Relaxed structures: Fm-3m Na2Se(110) on F-43m InAs(110)

3 cells of Na2Se(110) on 4 of InAs(110), with [1-1-2] along [1-10]; the film is strained by +4.4% and +4.4% in the plane and −2.6% along its normal. The learned potential PET-MAD placed the film on the substrate, for up to three pairs of terminations. DFT then relaxed up to 6 Å on each side of the interface, with the rest of the substrate held and the rest of the film rigid, and the same atoms of each slab alone.

The interface (44 As, 44 In, 48 Na and 24 Se atoms), relaxed in r2SCAN+rVV10:
160
Lattice="8.6093 0 0 0 12.1754 0 0 0 53.76" pbc="T T F"
As 2.158 1.722 6.805
As 6.462 1.722 6.805
As 2.158 7.81 6.805
As 6.462 7.81 6.805
In 0.003 0.433 7.537
In 4.308 0.433 7.537
In 0.003 6.521 7.537
In 4.308 6.521 7.537
In 2.162 3.034 9.116
In 6.467 3.034 9.116
In 2.162 9.122 9.116
In 6.467 9.122 9.116
As 0.009 4.554 9.239
As 4.314 4.554 9.239
As 0.009 10.642 9.239
As 4.314 10.642 9.239
As 2.156 1.553 11.332
As 6.461 1.553 11.332
As 2.156 7.641 11.332
As 6.461 7.641 11.332
In 0.003 0.021 11.391
In 4.308 0.021 11.391
In 0.003 6.109 11.391
In 4.308 6.109 11.391
In 2.152 3.044 13.508
In 6.457 3.044 13.508
As 0 4.566 13.508
As 4.305 4.566 13.508
In 2.152 9.132 13.508
In 6.457 9.132 13.508
As 0 10.653 13.508
As 4.305 10.653 13.508
In 0 0 15.66
In 4.305 0 15.66
As 2.152 1.522 15.66
As 6.457 1.522 15.66
In 0 6.088 15.66
In 4.305 6.088 15.66
As 2.152 7.61 15.66
As 6.457 7.61 15.66
In 2.152 3.044 17.812
In 6.457 3.044 17.812
As 0 4.566 17.812
As 4.305 4.566 17.812
In 2.152 9.132 17.812
In 6.457 9.132 17.812
As 0 10.653 17.812
As 4.305 10.653 17.812
In 0 0 19.965
In 4.305 0 19.965
As 2.152 1.522 19.965
As 6.457 1.522 19.965
In 0 6.088 19.965
In 4.305 6.088 19.965
As 2.152 7.61 19.965
As 6.457 7.61 19.965
In 2.152 3.044 22.117
In 6.457 3.044 22.117
As 0 4.566 22.117
As 4.305 4.566 22.117
In 2.152 9.132 22.117
In 6.457 9.132 22.117
As 0 10.653 22.117
As 4.305 10.653 22.117
In 4.319 0.008 24.228
As 2.128 1.482 24.231
In 4.328 6.158 24.239
As 6.465 1.533 24.295
In 8.595 6.09 24.26
As 2.137 7.627 24.275
As 6.483 7.665 24.316
In 8.578 12.12 24.322
In 2.112 3.16 26.25
As 4.334 4.578 26.342
As 4.295 10.549 26.338
In 6.527 3.089 26.443
As 8.603 4.692 26.461
In 2.086 9.053 26.503
In 6.474 9.06 26.592
As 8.588 10.661 26.571
In 4.333 0.452 27.826
In 0.118 0.345 28.474
As 2.252 1.828 28.487
In 4.059 6.036 28.49
As 6.481 7.321 28.668
As 2.088 7.727 28.728
As 6.44 1.723 28.759
In 0.267 5.76 28.99
Na 6.588 4.52 30.535
Na 0.741 9.342 30.73
Na 4.023 1.839 30.774
Na 1.007 3.244 30.783
Se 6.452 8.608 30.762
Na 6.367 11.506 30.762
Se 3.809 4.717 30.934
Na 3.762 7.612 31.119
Se 0.479 12.136 31.096
Na 7.857 7.291 33.037
Se 4.961 0.39 33.137
Na 7.791 1.355 33.201
Se 7.929 4.306 33.184
Na 2.084 5.5 33.153
Na 2.188 11.466 33.188
Na 5.115 3.487 33.295
Se 2.132 8.479 33.253
Na 4.932 9.597 33.297
Se 0.706 0.348 35.507
Na 3.555 1.381 35.508
Na 0.73 3.378 35.507
Se 3.576 4.406 35.507
Na 6.425 5.44 35.508
Na 3.6 7.436 35.507
Se 6.446 8.465 35.507
Na 0.685 9.498 35.508
Na 6.47 11.494 35.507
Se 5.011 0.348 37.826
Na 7.86 1.381 37.827
Na 5.035 3.378 37.826
Se 7.881 4.406 37.826
Na 2.12 5.44 37.827
Na 7.904 7.436 37.826
Se 2.141 8.465 37.826
Na 4.99 9.498 37.827
Na 2.165 11.494 37.826
Se 0.706 0.348 40.145
Na 3.555 1.381 40.146
Na 0.73 3.378 40.145
Se 3.576 4.406 40.145
Na 6.425 5.44 40.146
Na 3.6 7.436 40.145
Se 6.446 8.465 40.145
Na 0.685 9.498 40.146
Na 6.47 11.494 40.145
Se 5.011 0.348 42.464
Na 7.86 1.381 42.465
Na 5.035 3.378 42.464
Se 7.881 4.406 42.464
Na 2.12 5.44 42.465
Na 7.904 7.436 42.464
Se 2.141 8.465 42.464
Na 4.99 9.498 42.465
Na 2.165 11.494 42.464
Na 3.552 1.382 44.77
Na 0.73 3.378 44.769
Na 6.422 5.441 44.77
Na 3.6 7.436 44.769
Na 0.683 9.499 44.77
Na 6.469 11.495 44.769
Se 0.706 0.35 44.861
Se 3.575 4.409 44.861
Se 6.445 8.467 44.861
Se 5.014 0.351 47.011
Na 7.707 1.494 47.013
Na 5.186 3.272 47.01
Se 7.884 4.41 47.011
Na 1.967 5.552 47.013
Na 8.056 7.331 47.01
Se 2.144 8.468 47.011
Na 4.837 9.611 47.013
Na 2.316 11.389 47.01

The strained slab of Fm-3m Na2Se(110) alone (48 Na and 24 Se atoms), relaxed in r2SCAN+rVV10:
72
Lattice="8.6093 0 0 0 12.1754 0 0 0 30.24" pbc="T T F"
Se 0.723 0.36 7.095
Na 3.416 1.502 7.093
Na 0.896 3.281 7.096
Se 3.593 4.418 7.095
Na 6.286 5.561 7.093
Na 3.765 7.34 7.096
Se 6.463 8.477 7.095
Na 0.547 9.619 7.093
Na 6.635 11.398 7.096
Se 5.025 0.359 9.246
Se 7.895 4.417 9.246
Se 2.155 8.476 9.246
Na 7.872 1.391 9.336
Na 5.05 3.386 9.336
Na 2.132 5.45 9.336
Na 7.92 7.445 9.336
Na 5.002 9.508 9.336
Na 2.18 11.503 9.336
Se 0.721 0.356 11.641
Na 3.569 1.389 11.642
Na 0.744 3.386 11.641
Se 3.59 4.414 11.641
Na 6.439 5.448 11.642
Na 3.614 7.444 11.641
Se 6.46 8.473 11.641
Na 0.699 9.506 11.642
Na 6.484 11.502 11.641
Se 5.025 0.356 13.96
Na 7.874 1.389 13.961
Na 5.049 3.386 13.96
Se 7.895 4.414 13.96
Na 2.134 5.448 13.961
Na 7.918 7.444 13.96
Se 2.155 8.473 13.96
Na 5.004 9.506 13.961
Na 2.179 11.502 13.96
Se 0.721 0.356 16.279
Na 3.569 1.389 16.28
Na 0.744 3.386 16.279
Se 3.59 4.414 16.279
Na 6.439 5.448 16.28
Na 3.614 7.444 16.279
Se 6.46 8.473 16.279
Na 0.699 9.506 16.28
Na 6.484 11.502 16.279
Se 5.025 0.356 18.598
Na 7.874 1.389 18.599
Na 5.049 3.386 18.599
Se 7.895 4.414 18.598
Na 2.134 5.448 18.599
Na 7.918 7.444 18.599
Se 2.155 8.473 18.598
Na 5.004 9.506 18.599
Na 2.179 11.502 18.599
Na 3.567 1.391 20.904
Na 0.744 3.386 20.904
Na 6.436 5.449 20.904
Na 3.614 7.444 20.904
Na 0.697 9.508 20.904
Na 6.484 11.503 20.904
Se 0.72 0.358 20.995
Se 3.59 4.417 20.995
Se 6.459 8.475 20.995
Se 5.028 0.359 23.145
Na 7.721 1.502 23.147
Na 5.2 3.281 23.144
Se 7.898 4.418 23.145
Na 1.981 5.561 23.147
Na 8.07 7.339 23.144
Se 2.158 8.476 23.145
Na 4.851 9.619 23.147
Na 2.33 11.398 23.144
